Relaxed crystal structures

Pt5TlAs (P4/mmm), relaxed in r2SCAN:
{"group": "P4/mmm", "cell": {"a": 4.034, "c": 7.202}, "sites": [["Tl", "1a", 0, 0, 0], ["Pt", "1c", 0.5, 0.5, 0], ["Pt", "4i", 0, 0.5, 0.2912], ["As", "1d", 0.5, 0.5, 0.5]]}

TaOsPt4Si (P4/mmm), relaxed in r2SCAN:
{"group": "P4/mmm", "cell": {"a": 3.933, "c": 6.943}, "sites": [["Ta", "1a", 0, 0, 0], ["Os", "1c", 0.5, 0.5, 0], ["Pt", "4i", 0, 0.5, 0.2854], ["Si", "1d", 0.5, 0.5, 0.5]]}

Re2Pt4Si (P4/mmm), relaxed in r2SCAN:
{"group": "P4/mmm", "cell": {"a": 3.906, "c": 6.944}, "sites": [["Re", "1a", 0, 0, 0], ["Re", "1c", 0.5, 0.5, 0], ["Pt", "4i", 0, 0.5, 0.2827], ["Si", "1d", 0.5, 0.5, 0.5]]}

RePt (P4/mmm), relaxed in r2SCAN:
{"group": "P4/mmm", "cell": {"a": 2.7, "c": 4.059}, "sites": [["Re", "1a", 0, 0, 0], ["Pt", "1d", 0.5, 0.5, 0.5]]}

BaPt5Si (P4/mmm), relaxed in PBEsol:
{"group": "P4/mmm", "cell": {"a": 4.037, "c": 7.498}, "sites": [["Ba", "1a", 0, 0, 0], ["Pt", "1c", 0.5, 0.5, 0], ["Pt", "4i", 0, 0.5, 0.3118], ["Si", "1d", 0.5, 0.5, 0.5]]}

NbRuPt4Si (P4/mmm), relaxed in r2SCAN:
{"group": "P4/mmm", "cell": {"a": 3.924, "c": 6.948}, "sites": [["Nb", "1a", 0, 0, 0], ["Ru", "1c", 0.5, 0.5, 0], ["Pt", "4i", 0, 0.5, 0.2859], ["Si", "1d", 0.5, 0.5, 0.5]]}

Re4Pt3 (P4/mmm), relaxed in r2SCAN:
{"group": "P4/mmm", "cell": {"a": 3.744, "c": 7.984}, "sites": [["Pt", "1a", 0, 0, 0], ["Pt", "1c", 0.5, 0.5, 0], ["Re", "4i", 0, 0.5, 0.2601], ["Pt", "1d", 0.5, 0.5, 0.5]]}

TaRuPt4Si (P4/mmm), relaxed in r2SCAN:
{"group": "P4/mmm", "cell": {"a": 3.924, "c": 6.935}, "sites": [["Ta", "1a", 0, 0, 0], ["Ru", "1c", 0.5, 0.5, 0], ["Pt", "4i", 0, 0.5, 0.2852], ["Si", "1d", 0.5, 0.5, 0.5]]}
